Relaxed structures: R-3m RbLuSe2(0001) on I-42d AgInS2(101)

8 cells of RbLuSe2(0001) on 3 of AgInS2(101), with [1-100] along [11-1]; the film is strained by −0.9% and −3.7% in the plane and +1.5% along its normal. The learned potential PET-MAD placed the film on the substrate, for up to three pairs of terminations. DFT then relaxed up to 6 Å on each side of the interface, with the rest of the substrate held and the rest of the film rigid, and the same atoms of each slab alone.

The interface (30 Ag, 30 In, 24 Lu, 24 Rb, 60 S and 48 Se atoms), relaxed in r2SCAN+rVV10:
216
Lattice="-2.9384 6.3365 0 -14.6922 -6.3365 0 0 0 64" pbc="T T F"
S -12.835 -5.317 6.754
S -9.897 1.02 6.754
S -4.02 1.02 6.754
Ag -11.648 -0.435 7.369
Ag -5.771 -0.435 7.369
Ag -2.833 5.902 7.369
Ag -14.401 -3.975 8.107
Ag -11.463 2.361 8.107
Ag -5.586 2.361 8.107
S -13.365 -1.616 8.486
S -7.488 -1.616 8.486
S -4.55 4.72 8.486
In -14.777 0.431 8.893
In -8.9 0.431 8.893
In -3.024 0.431 8.893
S -10.401 -4.023 9.696
S -7.462 2.314 9.696
S -1.586 2.314 9.696
In -11.753 -2.047 10.342
In -5.876 -2.047 10.342
In -2.938 4.29 10.342
S -16.141 -0.168 10.906
S -10.264 -0.168 10.906
S -4.387 -0.168 10.906
Ag -14.692 -4.565 11.623
Ag -11.754 1.772 11.623
Ag -5.877 1.772 11.623
S -13.163 -2.64 12.273
S -7.286 -2.64 12.273
S -4.348 3.696 12.273
Ag -14.692 -0.715 12.924
Ag -8.815 -0.715 12.924
Ag -2.938 -0.715 12.924
S -13.223 1.237 13.628
S -7.346 1.237 13.628
S -1.469 1.237 13.628
In -11.754 -3.202 14.226
In -8.815 3.134 14.226
In -2.938 3.134 14.226
S -16.221 -1.277 14.877
S -10.345 -1.277 14.877
S -4.468 -1.277 14.877
In -14.692 -5.689 15.528
In -11.754 0.648 15.528
In -5.877 0.647 15.528
S -13.223 -3.792 16.125
S -10.284 2.544 16.125
S -4.408 2.544 16.125
Ag -14.692 -1.839 16.829
Ag -8.815 -1.839 16.829
Ag -5.877 4.497 16.829
S -13.163 0.085 17.48
S -7.286 0.085 17.48
S -1.409 0.085 17.48
Ag -11.754 -4.326 18.131
Ag -8.815 2.01 18.131
Ag -2.938 2.01 18.131
S -16.161 -2.374 18.835
S -10.284 -2.374 18.835
S -7.346 3.963 18.835
In -11.754 -0.477 19.433
In -5.877 -0.477 19.433
In -2.938 5.86 19.433
S -13.283 -4.889 20.084
S -10.345 1.448 20.084
S -4.468 1.448 20.084
In -14.692 -2.964 20.734
In -8.815 -2.964 20.734
In -5.877 3.373 20.734
S -13.223 -1.067 21.332
S -7.346 -1.067 21.332
S -4.408 5.27 21.332
Ag -14.692 0.886 22.036
Ag -8.815 0.886 22.036
Ag -2.938 0.886 22.036
S -10.224 -3.526 22.687
S -7.286 2.811 22.687
S -1.409 2.811 22.687
Ag -11.754 -1.601 23.338
Ag -5.877 -1.601 23.338
Ag -2.938 4.735 23.338
S -16.161 0.352 24.042
S -10.284 0.352 24.042
S -4.408 0.352 24.042
In -14.692 -4.088 24.64
In -11.754 2.248 24.64
In -5.877 2.248 24.64
S -13.283 -2.163 25.29
S -7.406 -2.163 25.29
S -4.468 4.173 25.29
In -14.692 -0.238 25.941
In -8.815 -0.238 25.941
In -2.938 -0.238 25.941
S -13.252 1.679 26.536
S -7.402 1.7 26.517
S -1.509 1.689 26.531
Ag -8.813 3.722 27.305
Ag -2.971 3.658 27.349
Ag -11.869 -2.768 27.366
S -10.166 -0.887 27.899
S -16.162 -0.669 27.897
S -4.355 -0.695 27.922
Ag -11.874 0.861 28.507
Ag -6.121 1.048 28.584
Ag -15.039 -5.32 28.714
S -10.397 2.897 29.133
S -13.529 -3.301 29.23
S -4.681 3.072 29.178
In -8.699 -1.377 29.852
In -14.787 -1.214 29.913
In -3.018 -1.265 29.963
In -2.416 2.756 30.133
In -11.28 -3.642 30.156
In -8.293 2.525 30.308
S -13.22 0.507 30.625
S -7.243 0.365 30.76
S -1.625 0.514 30.889
S -10.246 -2.029 31.631
S -16.294 -1.892 31.697
S -7.472 4.271 31.722
Rb -14.734 -4.333 33.705
Rb -12.265 -0.348 33.728
Rb -3.969 0.582 33.714
Rb -7.665 -1.281 33.786
Se -6.244 0.746 36.048
Se -2.511 2.353 36.028
Se -5.847 4.71 36.012
Se -13.533 -2.384 36.079
Se -9.927 -0.828 36.101
Se -16.836 -0.055 36.062
Se -13.204 1.579 36.109
Se -9.524 3.085 36.075
Lu -4.854 2.628 37.548
Lu -12.575 -4.511 37.604
Lu -8.893 -2.927 37.622
Lu -15.87 -2.129 37.586
Lu -5.207 -1.359 37.571
Lu -1.544 0.225 37.563
Lu -8.531 1.032 37.609
Lu -12.216 -0.53 37.673
Se -14.898 -4.239 39.175
Se -11.217 -2.649 39.209
Se -7.522 -1.064 39.186
Se -14.538 -0.274 39.206
Se -3.865 0.522 39.151
Se -10.834 1.321 39.216
Se -7.152 2.892 39.167
Se -3.504 4.466 39.161
Rb -13.511 -2.362 41.619
Rb -9.838 -0.778 41.619
Rb -16.817 0.014 41.619
Rb -6.165 0.806 41.619
Rb -13.144 1.598 41.619
Rb -2.492 2.391 41.619
Rb -9.471 3.183 41.619
Rb -5.798 4.767 41.619
Se -12.539 -4.48 44.063
Se -8.866 -2.896 44.063
Se -15.845 -2.104 44.063
Se -5.193 -1.312 44.063
Se -12.171 -0.52 44.063
Se -1.52 0.272 44.063
Se -8.498 1.064 44.063
Se -4.825 2.648 44.063
Lu -14.857 -4.21 45.624
Lu -11.184 -2.626 45.624
Lu -7.511 -1.042 45.624
Lu -14.49 -0.25 45.624
Lu -3.838 0.542 45.624
Lu -10.817 1.334 45.624
Lu -7.144 2.918 45.624
Lu -3.471 4.503 45.624
Se -13.505 -2.357 47.184
Se -9.832 -0.772 47.184
Se -16.811 0.02 47.184
Se -6.159 0.812 47.184
Se -13.137 1.604 47.184
Se -2.486 2.396 47.184
Se -9.464 3.188 47.184
Se -5.791 4.772 47.184
Rb -12.532 -4.474 49.627
Rb -8.859 -2.89 49.627
Rb -15.838 -2.098 49.627
Rb -5.186 -1.306 49.627
Rb -12.165 -0.514 49.627
Rb -1.513 0.278 49.627
Rb -8.492 1.07 49.627
Rb -4.819 2.655 49.627
Se -14.836 -4.196 52.028
Se -11.163 -2.612 52.028
Se -7.49 -1.028 52.028
Se -14.472 -0.233 52.016
Se -3.817 0.556 52.028
Se -10.799 1.351 52.016
Se -7.126 2.936 52.016
Se -3.453 4.52 52.016
Lu -13.488 -2.322 53.609
Lu -9.815 -0.738 53.609
Lu -16.782 0.024 53.6
Lu -6.142 0.846 53.609
Lu -13.108 1.608 53.6
Lu -2.469 2.43 53.609
Lu -9.435 3.192 53.6
Lu -5.762 4.776 53.6
Se -12.48 -4.461 55.176
Se -8.807 -2.877 55.176
Se -15.804 -2.039 55.18
Se -5.134 -1.293 55.176
Se -12.131 -0.455 55.18
Se -1.461 0.291 55.176
Se -8.458 1.129 55.18
Se -4.785 2.713 55.18
Rb -14.801 -4.136 57.334
Rb -11.128 -2.552 57.334
Rb -7.455 -0.968 57.334
Rb -3.781 0.616 57.334

The strained slab of R-3m RbLuSe2(0001) alone (24 Lu, 24 Rb and 48 Se atoms), relaxed in r2SCAN+rVV10:
96
Lattice="-2.9384 6.3365 0 -14.6922 -6.3365 0 0 0 38.4" pbc="T T F"
Rb -12.228 -0.388 7.508
Rb -14.798 -4.269 7.579
Rb -7.696 -1.212 7.586
Rb -3.916 0.47 7.565
Se -13.533 -2.362 9.704
Se -9.941 -0.82 9.719
Se -16.837 -0.066 9.672
Se -6.244 0.757 9.662
Se -13.208 1.588 9.706
Se -2.525 2.361 9.661
Se -9.518 3.087 9.67
Se -5.831 4.682 9.651
Lu -12.57 -4.514 11.228
Lu -8.892 -2.932 11.243
Lu -15.876 -2.124 11.24
Lu -5.21 -1.37 11.211
Lu -1.539 0.214 11.212
Lu -8.537 1.039 11.243
Lu -4.858 2.621 11.218
Lu -12.222 -0.519 11.33
Se -14.892 -4.24 12.783
Se -11.215 -2.651 12.813
Se -7.528 -1.065 12.787
Se -14.539 -0.269 12.823
Se -3.864 0.51 12.768
Se -10.834 1.326 12.827
Se -7.161 2.885 12.789
Se -3.499 4.463 12.788
Rb -13.509 -2.365 15.237
Rb -9.836 -0.781 15.237
Rb -16.815 0.011 15.237
Rb -6.163 0.803 15.237
Rb -13.142 1.595 15.237
Rb -2.49 2.387 15.237
Rb -9.469 3.179 15.237
Rb -5.796 4.763 15.237
Se -12.537 -4.483 17.681
Se -8.864 -2.899 17.681
Se -15.843 -2.107 17.681
Se -5.191 -1.315 17.681
Se -12.17 -0.523 17.681
Se -1.518 0.269 17.681
Se -8.496 1.061 17.681
Se -4.824 2.645 17.681
Lu -14.856 -4.213 19.242
Lu -11.182 -2.629 19.242
Lu -7.509 -1.045 19.242
Lu -14.488 -0.253 19.242
Lu -3.837 0.539 19.242
Lu -10.815 1.331 19.242
Lu -7.142 2.915 19.242
Lu -3.469 4.499 19.242
Se -13.503 -2.36 20.803
Se -9.83 -0.776 20.803
Se -16.809 0.016 20.803
Se -6.157 0.808 20.803
Se -13.136 1.6 20.803
Se -2.484 2.392 20.803
Se -9.463 3.185 20.803
Se -5.79 4.769 20.803
Rb -12.53 -4.477 23.246
Rb -8.857 -2.893 23.246
Rb -15.836 -2.101 23.246
Rb -5.184 -1.309 23.246
Rb -12.163 -0.517 23.246
Rb -1.511 0.275 23.246
Rb -8.49 1.067 23.246
Rb -4.817 2.651 23.246
Se -14.834 -4.199 25.646
Se -11.161 -2.615 25.646
Se -7.488 -1.031 25.646
Se -14.47 -0.236 25.635
Se -3.815 0.553 25.646
Se -10.797 1.348 25.635
Se -7.124 2.932 25.635
Se -3.451 4.516 25.635
Lu -13.486 -2.325 27.227
Lu -9.813 -0.741 27.227
Lu -16.78 0.021 27.219
Lu -6.14 0.843 27.227
Lu -13.107 1.605 27.219
Lu -2.467 2.427 27.227
Lu -9.434 3.189 27.219
Lu -5.76 4.773 27.219
Se -12.478 -4.465 28.794
Se -8.805 -2.88 28.794
Se -15.802 -2.042 28.798
Se -5.132 -1.296 28.794
Se -12.129 -0.458 28.798
Se -1.459 0.288 28.794
Se -8.456 1.126 28.798
Se -4.783 2.71 28.798
Rb -14.799 -4.14 30.952
Rb -11.126 -2.555 30.952
Rb -7.453 -0.971 30.952
Rb -3.78 0.613 30.952

The interface (30 Ag, 30 In, 24 Lu, 24 Rb, 60 S and 48 Se atoms), relaxed in r2SCAN+rVV10:
216
Lattice="-2.9384 6.3365 0 -14.6922 -6.3365 0 0 0 64" pbc="T T F"
S -13.349 -1.497 6.671
S -7.472 -1.497 6.671
S -4.534 4.84 6.671
S -10.28 -3.894 7.577
S -7.342 2.443 7.577
S -1.465 2.443 7.577
In -14.315 0.31 7.874
In -8.438 0.31 7.874
In -2.561 0.31 7.874
In -11.744 -2.103 8.389
In -5.867 -2.103 8.389
In -2.928 4.234 8.389
S -16.319 -0.097 9.184
S -10.443 -0.097 9.184
S -4.566 -0.097 9.184
Ag -14.894 -4.383 9.694
Ag -11.955 1.953 9.694
Ag -6.078 1.953 9.694
S -13.129 -2.657 10.405
S -7.253 -2.657 10.405
S -4.314 3.679 10.405
Ag -14.672 -0.746 11.024
Ag -8.795 -0.746 11.024
Ag -2.918 -0.746 11.024
S -13.223 1.237 11.776
S -7.346 1.237 11.776
S -1.469 1.237 11.776
In -11.754 -3.202 12.374
In -8.815 3.134 12.374
In -2.938 3.134 12.374
S -16.221 -1.277 13.024
S -10.345 -1.277 13.024
S -4.468 -1.277 13.024
In -14.692 -5.689 13.675
In -11.754 0.648 13.675
In -5.877 0.647 13.675
S -13.223 -3.792 14.273
S -10.284 2.544 14.273
S -4.408 2.544 14.273
Ag -14.692 -1.839 14.977
Ag -8.815 -1.839 14.977
Ag -5.877 4.497 14.977
S -13.163 0.085 15.628
S -7.286 0.085 15.628
S -1.409 0.085 15.628
Ag -11.754 -4.326 16.279
Ag -8.815 2.01 16.279
Ag -2.938 2.01 16.279
S -16.161 -2.374 16.983
S -10.284 -2.374 16.983
S -7.346 3.963 16.983
In -11.754 -0.477 17.58
In -5.877 -0.477 17.58
In -2.938 5.86 17.58
S -13.283 -4.889 18.231
S -10.345 1.448 18.231
S -4.468 1.448 18.231
In -14.692 -2.964 18.882
In -8.815 -2.964 18.882
In -5.877 3.373 18.882
S -13.223 -1.067 19.48
S -7.346 -1.067 19.48
S -4.408 5.27 19.48
Ag -14.692 0.886 20.184
Ag -8.815 0.886 20.184
Ag -2.938 0.886 20.184
S -10.224 -3.526 20.834
S -7.286 2.811 20.834
S -1.409 2.811 20.834
Ag -11.754 -1.601 21.485
Ag -5.877 -1.601 21.485
Ag -2.938 4.735 21.485
S -16.161 0.352 22.189
S -10.284 0.352 22.189
S -4.408 0.352 22.189
In -14.692 -4.088 22.787
In -11.754 2.248 22.787
In -5.877 2.248 22.787
S -13.283 -2.163 23.438
S -7.406 -2.163 23.438
S -4.468 4.173 23.438
In -14.692 -0.238 24.089
In -8.815 -0.238 24.089
In -2.938 -0.238 24.089
S -13.223 1.658 24.686
S -7.346 1.659 24.686
S -1.469 1.658 24.686
Ag -11.754 -2.725 25.39
Ag -8.815 3.611 25.39
Ag -2.938 3.611 25.39
S -16.101 -0.801 26.041
S -10.224 -0.801 26.041
S -4.348 -0.8 26.041
Ag -14.618 -5.138 26.628
Ag -5.936 1.064 26.707
Ag -11.723 1.163 26.67
S -4.426 3.03 27.354
S -10.259 3.101 27.45
S -13.149 -3.251 27.459
In -14.623 -1.328 27.933
In -8.86 -1.385 28.007
In -5.862 4.949 27.952
S -1.485 0.545 28.573
S -13.262 0.616 28.673
S -7.484 0.587 28.668
In -2.905 2.479 29.216
In -8.868 2.521 29.424
In -11.803 -3.875 29.467
S -16.224 -1.844 29.814
S -4.466 -1.819 29.892
S -10.398 -1.835 29.978
Ag -5.525 0.534 30.097
Ag -14.41 -5.91 30.264
Ag -11.404 0.536 30.277
Ag -14.572 -3.129 30.89
Ag -5.656 3.339 30.958
Ag -8.713 -3.046 31.105
S -3.873 1.855 31.38
S -12.834 -4.548 31.603
S -9.818 1.91 31.604
Rb -12.845 -1.949 33.916
Rb -9.189 -0.467 33.919
Rb -1.831 2.725 33.911
Rb -5.574 1.03 33.999
Se -11.835 -4.13 36.117
Se -8.161 -2.563 36.141
Se -15.159 -1.728 36.146
Se -0.82 0.602 36.128
Se -4.149 3 36.148
Se -4.49 -1.005 36.164
Se -11.48 -0.136 36.163
Se -7.834 1.421 36.185
Lu -14.154 -3.862 37.666
Lu -10.486 -2.276 37.681
Lu -6.811 -0.705 37.703
Lu -13.806 0.133 37.684
Lu -3.129 0.881 37.68
Lu -10.131 1.71 37.711
Lu -6.447 3.276 37.707
Lu -2.783 4.87 37.679
Se -12.809 -1.985 39.25
Se -9.136 -0.41 39.27
Se -16.111 0.386 39.258
Se -5.45 1.169 39.268
Se -12.445 1.972 39.271
Se -1.781 2.762 39.251
Se -8.761 3.548 39.285
Se -5.082 5.131 39.27
Rb -11.796 -4.08 41.7
Rb -8.123 -2.495 41.7
Rb -15.102 -1.703 41.7
Rb -4.45 -0.911 41.7
Rb -11.429 -0.119 41.7
Rb -0.777 0.673 41.7
Rb -7.756 1.465 41.7
Rb -4.083 3.049 41.7
Se -14.129 -3.822 44.144
Se -10.456 -2.237 44.144
Se -6.783 -0.653 44.144
Se -13.762 0.139 44.144
Se -3.11 0.931 44.144
Se -10.089 1.723 44.144
Se -6.416 3.307 44.144
Se -2.743 4.891 44.144
Lu -12.775 -1.967 45.705
Lu -9.102 -0.383 45.705
Lu -16.081 0.409 45.705
Lu -5.429 1.201 45.705
Lu -12.408 1.993 45.705
Lu -1.756 2.785 45.705
Lu -8.735 3.577 45.705
Lu -5.061 5.161 45.705
Se -11.79 -4.074 47.266
Se -8.117 -2.49 47.266
Se -15.095 -1.698 47.266
Se -4.444 -0.906 47.266
Se -11.422 -0.114 47.266
Se -0.77 0.678 47.266
Se -7.749 1.47 47.266
Se -4.076 3.054 47.266
Rb -14.122 -3.815 49.709
Rb -10.449 -2.231 49.709
Rb -6.776 -0.647 49.709
Rb -13.755 0.145 49.709
Rb -3.103 0.937 49.709
Rb -10.082 1.729 49.709
Rb -6.409 3.313 49.709
Rb -2.736 4.897 49.709
Se -12.753 -1.954 52.109
Se -9.08 -0.37 52.109
Se -16.062 0.426 52.097
Se -5.407 1.214 52.109
Se -12.389 2.01 52.097
Se -1.734 2.799 52.109
Se -8.716 3.594 52.097
Se -5.043 5.178 52.097
Lu -11.761 -4.07 53.682
Lu -8.087 -2.486 53.682
Lu -15.078 -1.663 53.69
Lu -4.414 -0.902 53.682
Lu -11.405 -0.079 53.69
Lu -0.741 0.682 53.682
Lu -7.732 1.505 53.69
Lu -4.059 3.089 53.69
Se -14.07 -3.803 55.257
Se -10.397 -2.219 55.257
Se -6.724 -0.635 55.257
Se -13.722 0.204 55.261
Se -3.051 0.95 55.257
Se -10.048 1.788 55.261
Se -6.375 3.372 55.261
Se -2.702 4.956 55.261
Rb -12.718 -1.894 57.415
Rb -9.045 -0.31 57.415
Rb -5.372 1.275 57.415
Rb -1.699 2.859 57.415
